Relaxed structures: C2/m TiO(001) on R-3m RbLaO2(0001)

4 cells of TiO(001) on 6 of RbLaO2(0001), with [130] along [1-210]; the film is strained by −1.3% and −4.9% in the plane and +2.0% along its normal. The learned potential PET-MAD placed the film on the substrate, for up to three pairs of terminations. DFT then relaxed up to 6 Å on each side of the interface, with the rest of the substrate held and the rest of the film rigid, and the same atoms of each slab alone.

The interface (18 La, 96 O, 18 Rb and 60 Ti atoms), relaxed in r2SCAN+rVV10:
192
Lattice="-7.4447 0 0 -1.8612 -9.671 0 0 0 50.4" pbc="T T F"
Rb -7.641 -6.561 6.617
Rb -2.057 -3.338 6.617
Rb -3.918 -0.114 6.617
O -5.701 -7.588 8.386
O -7.562 -4.365 8.386
O -1.978 -1.141 8.386
O -1.809 -7.491 8.578
O -3.67 -4.267 8.578
O -5.531 -1.044 8.578
La -3.725 -8.594 9.511
La -5.586 -5.37 9.511
La -7.447 -2.147 9.511
La -7.464 -8.604 9.745
La -1.881 -5.38 9.745
La -3.742 -2.157 9.745
O -3.789 -6.487 10.804
O -5.65 -3.263 10.804
O -0.067 -0.04 10.804
O -5.544 -9.647 10.886
O -7.405 -6.423 10.886
O -1.821 -3.199 10.886
Rb -5.583 -7.522 12.858
Rb -1.861 -7.522 12.858
Rb -7.445 -4.298 12.858
Rb -3.722 -4.298 12.858
Rb -5.583 -1.075 12.858
Rb -1.861 -1.075 12.858
O -7.445 -8.596 14.911
O -3.722 -8.596 14.911
O -5.583 -5.373 14.911
O -1.861 -5.373 14.911
O -7.445 -2.149 14.911
O -3.722 -2.149 14.911
La -7.445 -6.447 16.103
La -3.722 -6.447 16.103
La -5.583 -3.224 16.103
La -1.861 -3.224 16.103
La -3.722 0 16.103
La 0 0 16.103
O -5.583 -7.522 17.294
O -1.861 -7.522 17.294
O -7.445 -4.298 17.294
O -3.722 -4.298 17.294
O -5.583 -1.075 17.294
O -1.861 -1.075 17.294
Rb -7.445 -8.596 19.348
Rb -3.722 -8.596 19.348
Rb -5.583 -5.373 19.348
Rb -1.861 -5.373 19.348
Rb -7.445 -2.149 19.348
Rb -3.722 -2.149 19.348
O -7.501 -6.483 21.326
O -1.915 -3.252 21.331
O -3.766 -0.03 21.313
O -9.264 -9.637 21.414
O -3.659 -6.419 21.428
O -5.523 -3.2 21.399
La -7.44 -4.302 22.446
La -5.58 -7.527 22.467
La -1.866 -1.073 22.49
La -1.884 -7.538 22.732
La -3.732 -4.308 22.729
La -5.601 -1.089 22.658
O -3.828 -8.658 23.642
O -5.662 -5.411 23.608
O -7.496 -2.194 23.607
O -7.355 -8.537 23.761
O -1.736 -5.315 23.813
O -3.633 -2.102 23.785
Rb -7.224 -6.302 25.579
Rb -1.561 -3.123 25.621
Rb -3.788 -0.004 25.612
O -7.96 -9.189 27.836
O -3.845 -6.77 27.837
O -7.107 -4.34 27.792
O -2.891 -1.893 27.841
Ti -2.843 -5.44 28.485
Ti -6.085 -3.027 28.485
Ti -7.019 -7.843 28.577
Ti -1.875 -0.573 28.565
O -5.315 -8.956 28.716
O -8.583 -6.53 28.7
O -4.388 -4.122 28.707
O -7.64 -1.715 28.694
Ti -4.236 -7.421 29.542
Ti -7.49 -4.991 29.535
Ti -3.306 -2.587 29.534
Ti -6.56 -0.183 29.52
O -2.775 -8.873 29.693
O -6.045 -6.452 29.695
O -1.869 -4.055 29.679
O -5.121 -1.645 29.687
Ti -1.725 -7.381 30.536
Ti -4.993 -4.964 30.542
Ti -0.809 -2.547 30.533
Ti -4.06 -0.133 30.539
O -4.895 -8.347 31.403
O -8.152 -5.925 31.396
O -3.968 -3.51 31.397
O -7.222 -1.094 31.396
Ti -6.663 -7.329 31.499
Ti -2.476 -4.91 31.491
Ti -5.734 -2.493 31.495
Ti -1.545 -0.08 31.494
Ti -8.082 -9.348 32.416
O -2.314 -8.205 32.422
Ti -3.891 -6.928 32.414
O -5.571 -5.786 32.425
Ti -7.153 -4.506 32.407
O -1.384 -3.368 32.421
Ti -2.965 -2.093 32.413
O -4.642 -0.951 32.423
O -7.074 -7.925 33.359
O -2.886 -5.507 33.359
O -6.143 -3.089 33.359
O -1.956 -0.671 33.359
O -4.436 -7.695 34.293
O -7.693 -5.278 34.293
O -3.505 -2.86 34.293
O -6.762 -0.442 34.293
Ti -2.826 -8.915 34.351
Ti -6.083 -6.497 34.351
Ti -1.896 -4.079 34.351
Ti -5.153 -1.661 34.351
Ti -7.532 -8.618 35.209
Ti -3.345 -6.2 35.209
Ti -6.602 -3.783 35.209
Ti -2.414 -1.365 35.209
O -1.783 -7.478 35.295
O -5.04 -5.06 35.295
O -0.852 -2.642 35.295
O -4.109 -0.225 35.295
Ti -4.964 -8.451 36.193
Ti -8.222 -6.033 36.193
Ti -4.034 -3.615 36.193
Ti -7.291 -1.197 36.193
O -8.148 -9.422 37.089
O -3.96 -7.004 37.089
O -7.217 -4.587 37.089
O -3.03 -2.169 37.089
Ti -2.405 -8.287 37.168
Ti -5.662 -5.869 37.168
Ti -1.475 -3.451 37.168
Ti -4.732 -1.034 37.168
Ti -7.108 -7.994 38.039
Ti -2.921 -5.576 38.039
Ti -6.178 -3.159 38.039
Ti -1.99 -0.741 38.039
O -5.5 -9.216 38.092
O -1.312 -6.799 38.092
O -4.569 -4.381 38.092
O -0.382 -1.963 38.092
O -2.85 -8.964 39.023
O -6.107 -6.546 39.023
O -1.92 -4.129 39.023
O -5.177 -1.711 39.023
O -7.622 -8.703 39.95
O -3.434 -6.285 39.95
O -6.691 -3.867 39.95
O -2.504 -1.45 39.95
Ti -1.834 -7.534 39.964
Ti -5.091 -5.117 39.964
Ti -0.904 -2.699 39.964
Ti -4.161 -0.281 39.964
Ti -3.302 -9.617 40.919
O -4.965 -8.459 40.853
Ti -6.559 -7.199 40.919
O -8.223 -6.041 40.853
Ti -2.372 -4.782 40.919
O -4.035 -3.623 40.853
Ti -5.629 -2.364 40.919
O -7.292 -1.206 40.853
Ti -8.138 -9.44 41.878
Ti -3.95 -7.023 41.878
Ti -7.207 -4.605 41.878
Ti -3.019 -2.187 41.878
Ti -5.473 -9.175 42.717
Ti -8.73 -6.757 42.717
Ti -4.542 -4.339 42.717
Ti -7.799 -1.922 42.717
O -7.127 -8.001 42.829
O -2.94 -5.583 42.829
O -6.197 -3.165 42.829
O -2.009 -0.747 42.829
Ti -2.845 -8.985 43.642
Ti -6.102 -6.567 43.642
Ti -1.914 -4.149 43.642
Ti -5.171 -1.732 43.642
O -4.47 -7.776 43.836
O -7.727 -5.359 43.836
O -3.539 -2.941 43.836
O -6.797 -0.523 43.836

The strained slab of C2/m TiO(001) alone (60 O and 60 Ti atoms), relaxed in r2SCAN+rVV10:
120
Lattice="-7.4447 0 0 -1.8612 -9.671 0 0 0 30.24" pbc="T T F"
O -7.969 -9.13 7.146
O -3.782 -6.713 7.145
O -7.039 -4.295 7.145
O -2.852 -1.877 7.145
Ti -6.972 -7.784 7.775
Ti -2.784 -5.367 7.775
Ti -6.042 -2.95 7.775
Ti -1.854 -0.531 7.775
O -5.282 -8.906 8.007
O -8.539 -6.488 8.007
O -4.351 -4.07 8.007
O -7.608 -1.653 8.007
Ti -4.198 -7.377 8.826
Ti -7.455 -4.958 8.826
Ti -3.268 -2.541 8.826
Ti -6.525 -0.123 8.825
O -2.756 -8.842 8.982
O -6.013 -6.424 8.982
O -1.826 -4.006 8.982
O -5.083 -1.589 8.982
Ti -1.697 -7.336 9.826
Ti -4.954 -4.918 9.826
Ti -0.767 -2.501 9.826
Ti -4.024 -0.083 9.826
O -4.86 -8.297 10.688
O -8.117 -5.88 10.688
O -3.929 -3.462 10.688
O -7.186 -1.044 10.688
Ti -6.626 -7.28 10.779
Ti -2.439 -4.862 10.779
Ti -5.696 -2.445 10.779
Ti -1.508 -0.027 10.779
Ti -8.042 -9.294 11.702
O -2.277 -8.156 11.709
Ti -3.854 -6.876 11.702
O -5.534 -5.739 11.709
Ti -7.112 -4.458 11.702
O -1.347 -3.321 11.709
Ti -2.924 -2.04 11.702
O -4.604 -0.903 11.709
O -7.034 -7.872 12.646
O -2.847 -5.454 12.646
O -6.104 -3.036 12.646
O -1.916 -0.618 12.646
Ti -2.787 -8.861 13.638
O -4.396 -7.642 13.581
Ti -6.044 -6.444 13.638
O -7.653 -5.224 13.581
Ti -1.856 -4.026 13.638
O -3.465 -2.807 13.581
Ti -5.113 -1.608 13.638
O -6.722 -0.389 13.581
Ti -7.493 -8.565 14.496
Ti -3.305 -6.147 14.496
Ti -6.562 -3.73 14.496
Ti -2.374 -1.312 14.496
O -1.743 -7.425 14.582
O -5 -5.007 14.582
O -0.813 -2.589 14.582
O -4.07 -0.171 14.582
Ti -4.925 -8.398 15.48
Ti -8.182 -5.98 15.48
Ti -3.994 -3.562 15.48
Ti -7.251 -1.144 15.48
O -8.108 -9.369 16.376
O -3.921 -6.951 16.376
O -7.178 -4.533 16.376
O -2.99 -2.116 16.376
Ti -2.366 -8.234 16.455
Ti -5.623 -5.816 16.455
Ti -1.435 -3.398 16.455
Ti -4.692 -0.98 16.455
Ti -7.069 -7.941 17.327
Ti -2.881 -5.523 17.327
Ti -6.138 -3.105 17.327
Ti -1.95 -0.688 17.327
O -5.46 -9.163 17.38
O -8.717 -6.746 17.38
O -4.53 -4.328 17.38
O -7.787 -1.91 17.38
O -2.811 -8.911 18.31
O -6.068 -6.493 18.31
O -1.88 -4.076 18.31
O -5.137 -1.658 18.31
O -7.582 -8.65 19.237
O -3.395 -6.232 19.237
O -6.652 -3.814 19.237
O -2.464 -1.396 19.237
Ti -1.795 -7.481 19.251
Ti -5.052 -5.064 19.251
Ti -0.864 -2.646 19.251
Ti -4.121 -0.228 19.251
O -4.926 -8.406 20.14
O -8.183 -5.988 20.14
O -3.995 -3.57 20.14
O -7.252 -1.152 20.14
Ti -3.263 -9.564 20.206
Ti -6.52 -7.146 20.206
Ti -2.332 -4.728 20.206
Ti -5.589 -2.311 20.206
Ti -8.098 -9.387 21.165
Ti -3.91 -6.97 21.165
Ti -7.167 -4.552 21.165
Ti -2.98 -2.134 21.165
Ti -5.433 -9.122 22.004
Ti -8.69 -6.704 22.004
Ti -4.502 -4.286 22.004
Ti -7.759 -1.869 22.004
O -7.088 -7.947 22.116
O -2.9 -5.53 22.116
O -6.157 -3.112 22.116
O -1.969 -0.694 22.116
Ti -2.805 -8.932 22.929
Ti -6.062 -6.514 22.929
Ti -1.874 -4.096 22.929
Ti -5.131 -1.679 22.929
O -4.43 -7.723 23.123
O -7.687 -5.306 23.123
O -3.5 -2.888 23.123
O -6.757 -0.47 23.123

The interface (18 La, 96 O, 18 Rb and 60 Ti atoms), relaxed in r2SCAN+rVV10:
192
Lattice="-7.4447 0 0 -1.8612 -9.671 0 0 0 51.2" pbc="T T F"
Rb -7.641 -6.561 6.766
Rb -2.057 -3.338 6.766
Rb -3.918 -0.114 6.766
O -5.701 -7.588 8.535
O -7.562 -4.365 8.535
O -1.978 -1.141 8.535
O -1.809 -7.491 8.727
O -3.67 -4.267 8.727
O -5.531 -1.044 8.727
La -3.725 -8.594 9.66
La -5.586 -5.37 9.66
La -7.447 -2.147 9.66
La -7.464 -8.604 9.894
La -1.881 -5.38 9.894
La -3.742 -2.157 9.894
O -5.544 -9.647 11.035
O -3.789 -6.487 10.953
O -7.405 -6.423 11.035
O -5.65 -3.263 10.953
O -1.821 -3.199 11.035
O -0.067 -0.04 10.953
Rb -5.583 -7.522 13.007
Rb -1.861 -7.522 13.007
Rb -7.445 -4.298 13.007
Rb -3.722 -4.298 13.007
Rb -5.583 -1.075 13.007
Rb -1.861 -1.075 13.007
O -7.445 -8.596 15.06
O -3.722 -8.596 15.06
O -5.583 -5.373 15.06
O -1.861 -5.373 15.06
O -7.445 -2.149 15.06
O -3.722 -2.149 15.06
La -7.445 -6.447 16.252
La -3.722 -6.447 16.252
La -5.583 -3.224 16.252
La -1.861 -3.224 16.252
La -3.722 0 16.252
La 0 0 16.252
O -5.583 -7.522 17.443
O -1.861 -7.522 17.443
O -7.445 -4.298 17.443
O -3.722 -4.298 17.443
O -5.583 -1.075 17.443
O -1.861 -1.075 17.443
Rb -7.445 -8.596 19.497
Rb -3.722 -8.596 19.497
Rb -5.583 -5.373 19.497
Rb -1.861 -5.373 19.497
Rb -7.445 -2.149 19.497
Rb -3.722 -2.149 19.497
O -7.5 -6.481 21.489
O -1.928 -3.261 21.501
O -3.779 -0.029 21.495
O -9.244 -9.631 21.574
O -3.667 -6.407 21.587
O -5.513 -3.194 21.592
La -5.583 -7.518 22.615
La -7.437 -4.294 22.599
La -1.855 -1.071 22.59
La -1.881 -7.534 22.828
La -3.746 -4.311 22.874
La -5.593 -1.079 22.876
O -3.781 -8.637 23.785
O -5.677 -5.424 23.811
O -7.512 -2.181 23.763
O -7.33 -8.548 23.986
O -1.761 -5.301 23.974
O -3.591 -2.067 24.026
Rb -1.661 -3.091 25.64
Rb -5.329 -9.511 25.712
Rb -7.407 -6.411 25.657
O -3.677 -8.099 28.397
O -5.978 -0.834 28.413
O -6.919 -5.655 28.472
O -2.724 -3.252 28.476
Ti -2.046 -9.321 28.585
Ti -4.38 -2.067 28.637
Ti -5.308 -6.909 28.662
Ti -1.145 -4.505 28.732
Ti -6.869 -9.116 29.508
O -8.484 -7.89 29.479
Ti -2.695 -6.732 29.509
O -4.282 -5.464 29.487
Ti -5.916 -4.263 29.544
O -7.537 -3.042 29.488
Ti -1.719 -1.825 29.53
O -3.362 -0.63 29.489
Ti -4.212 -8.852 30.422
Ti -7.473 -6.441 30.43
Ti -3.284 -4.016 30.436
Ti -6.532 -1.6 30.426
Ti -9.115 -8.784 31.342
O -3.178 -7.408 31.43
Ti -4.92 -6.36 31.355
O -6.44 -5.001 31.433
Ti -8.17 -3.932 31.361
O -2.251 -2.573 31.421
Ti -3.99 -1.522 31.35
O -5.506 -0.152 31.419
O -4.77 -9.655 32.299
Ti -6.335 -8.363 32.317
O -8.029 -7.245 32.297
Ti -2.144 -5.944 32.32
O -3.834 -4.825 32.303
Ti -5.403 -3.527 32.321
O -7.089 -2.397 32.305
Ti -1.217 -1.106 32.318
O -2.069 -9.359 33.273
O -5.327 -6.943 33.276
O -1.137 -4.523 33.279
O -4.395 -2.105 33.274
O -6.855 -9.114 34.2
O -2.668 -6.696 34.2
O -5.925 -4.278 34.2
O -1.737 -1.86 34.2
Ti -8.503 -7.915 34.258
Ti -4.316 -5.497 34.258
Ti -7.573 -3.079 34.258
Ti -3.385 -0.662 34.258
Ti -5.764 -7.619 35.116
Ti -1.577 -5.201 35.116
Ti -4.834 -2.783 35.116
Ti -0.646 -0.365 35.116
O -4.203 -8.896 35.202
O -7.46 -6.478 35.202
O -3.272 -4.061 35.202
O -6.529 -1.643 35.202
Ti -3.197 -7.451 36.1
Ti -6.454 -5.033 36.1
Ti -2.266 -2.616 36.1
Ti -5.523 -0.198 36.1
O -6.38 -8.422 36.996
O -2.192 -6.005 36.996
O -5.45 -3.587 36.996
O -1.262 -1.169 36.996
Ti -8.082 -7.287 37.075
Ti -3.895 -4.87 37.075
Ti -7.152 -2.452 37.075
Ti -2.964 -0.034 37.075
Ti -2.083 -9.412 37.947
Ti -5.34 -6.995 37.947
Ti -1.153 -4.577 37.947
Ti -4.41 -2.159 37.947
O -3.732 -8.217 38
O -6.989 -5.799 38
O -2.802 -3.381 38
O -6.059 -0.964 38
O -8.535 -7.984 38.935
O -4.347 -5.566 38.935
O -7.604 -3.148 38.935
O -3.417 -0.731 38.935
Ti -4.257 -8.962 39.875
O -5.856 -7.71 39.865
Ti -7.514 -6.545 39.875
O -1.668 -5.293 39.865
Ti -3.327 -4.127 39.875
O -4.925 -2.875 39.865
Ti -6.584 -1.709 39.875
O -0.737 -0.457 39.865
Ti -8.964 -8.6 40.797
Ti -4.776 -6.183 40.797
Ti -8.034 -3.765 40.797
Ti -3.846 -1.347 40.797
O -3.231 -7.508 40.862
O -6.488 -5.09 40.862
O -2.3 -2.673 40.862
O -5.558 -0.255 40.862
Ti -6.405 -8.474 41.753
Ti -2.217 -6.056 41.753
Ti -5.474 -3.638 41.753
Ti -1.287 -1.221 41.753
O -2.103 -9.413 42.662
O -5.36 -6.995 42.662
O -1.173 -4.577 42.662
O -4.43 -2.159 42.662
Ti -3.853 -8.369 42.782
Ti -7.11 -5.952 42.782
Ti -2.922 -3.534 42.782
Ti -6.179 -1.116 42.782
O -6.959 -9.268 43.562
O -2.771 -6.85 43.562
O -6.029 -4.432 43.562
O -1.841 -2.015 43.562
Ti -8.51 -7.955 43.778
Ti -4.322 -5.537 43.778
Ti -7.579 -3.119 43.778
Ti -3.392 -0.701 43.778
O -4.286 -9.026 44.465
O -7.543 -6.608 44.465
O -3.355 -4.19 44.465
O -6.612 -1.772 44.465

The strained slab of C2/m TiO(001) alone (60 O and 60 Ti atoms), relaxed in r2SCAN+rVV10:
120
Lattice="-7.4447 0 0 -1.8612 -9.671 0 0 0 30.24" pbc="T T F"
O -3.651 -8.062 7.101
O -6.908 -5.645 7.101
O -2.72 -3.227 7.101
O -5.977 -0.809 7.101
Ti -2.046 -9.302 7.301
Ti -5.303 -6.884 7.302
Ti -1.116 -4.466 7.302
Ti -4.373 -2.049 7.302
Ti -6.849 -9.089 8.184
O -8.47 -7.869 8.155
Ti -2.661 -6.672 8.184
O -4.283 -5.451 8.155
Ti -5.918 -4.254 8.184
O -7.54 -3.033 8.155
Ti -1.731 -1.836 8.184
O -3.352 -0.616 8.155
Ti -4.207 -8.84 9.087
Ti -7.464 -6.423 9.087
Ti -3.277 -4.005 9.087
Ti -6.534 -1.587 9.087
Ti -9.107 -8.767 10.011
Ti -4.92 -6.349 10.011
Ti -8.177 -3.932 10.011
Ti -3.989 -1.514 10.011
O -3.176 -7.396 10.081
O -6.433 -4.978 10.081
O -2.245 -2.56 10.081
O -5.502 -0.142 10.081
O -4.765 -9.646 10.96
Ti -6.33 -8.349 10.979
O -8.022 -7.228 10.96
Ti -2.143 -5.931 10.98
O -3.834 -4.81 10.96
Ti -5.4 -3.513 10.979
O -7.091 -2.393 10.96
Ti -1.212 -1.095 10.979
O -2.066 -9.346 11.936
O -5.322 -6.929 11.936
O -1.135 -4.511 11.936
O -4.392 -2.094 11.936
O -6.852 -9.101 12.861
Ti -8.5 -7.902 12.919
O -2.664 -6.683 12.861
Ti -4.312 -5.484 12.919
O -5.921 -4.265 12.861
Ti -7.569 -3.067 12.919
O -1.734 -1.847 12.861
Ti -3.382 -0.649 12.919
Ti -5.761 -7.606 13.776
Ti -1.573 -5.188 13.776
Ti -4.83 -2.77 13.776
Ti -0.643 -0.353 13.776
O -4.199 -8.883 13.863
O -7.456 -6.465 13.863
O -3.269 -4.048 13.863
O -6.526 -1.63 13.863
Ti -3.193 -7.438 14.761
Ti -6.45 -5.021 14.761
Ti -2.263 -2.603 14.761
Ti -5.52 -0.185 14.761
O -6.377 -8.409 15.657
Ti -8.079 -7.274 15.736
O -2.189 -5.992 15.657
Ti -3.891 -4.857 15.736
O -5.446 -3.574 15.657
Ti -7.148 -2.439 15.736
O -1.258 -1.156 15.657
Ti -2.961 -0.021 15.736
Ti -2.08 -9.399 16.607
Ti -5.337 -6.982 16.607
Ti -1.149 -4.564 16.607
Ti -4.406 -2.146 16.607
O -3.729 -8.204 16.66
O -6.986 -5.786 16.66
O -2.798 -3.369 16.66
O -6.055 -0.951 16.66
O -8.531 -7.971 17.596
O -4.344 -5.553 17.596
O -7.601 -3.136 17.596
O -3.413 -0.718 17.596
Ti -4.254 -8.949 18.535
O -5.852 -7.697 18.525
Ti -7.511 -6.532 18.535
O -1.665 -5.28 18.525
Ti -3.324 -4.114 18.535
O -4.922 -2.862 18.525
Ti -6.58 -1.696 18.535
O -0.734 -0.444 18.525
Ti -8.961 -8.587 19.457
O -3.228 -7.495 19.522
Ti -4.773 -6.17 19.457
O -6.485 -5.077 19.522
Ti -8.03 -3.752 19.457
O -2.297 -2.66 19.522
Ti -3.842 -1.334 19.457
O -5.554 -0.242 19.522
Ti -6.402 -8.461 20.414
Ti -2.214 -6.043 20.414
Ti -5.471 -3.625 20.414
Ti -1.283 -1.208 20.414
O -2.1 -9.4 21.322
O -5.357 -6.982 21.322
O -1.169 -4.564 21.322
O -4.426 -2.147 21.322
Ti -3.849 -8.357 21.443
Ti -7.107 -5.939 21.443
Ti -2.919 -3.521 21.443
Ti -6.176 -1.103 21.443
O -6.956 -9.255 22.223
O -2.768 -6.837 22.223
O -6.025 -4.419 22.223
O -1.837 -2.002 22.223
Ti -8.507 -7.942 22.439
Ti -4.319 -5.524 22.439
Ti -7.576 -3.106 22.439
Ti -3.388 -0.689 22.439
O -4.282 -9.013 23.125
O -7.539 -6.595 23.125
O -3.352 -4.177 23.125
O -6.609 -1.76 23.125
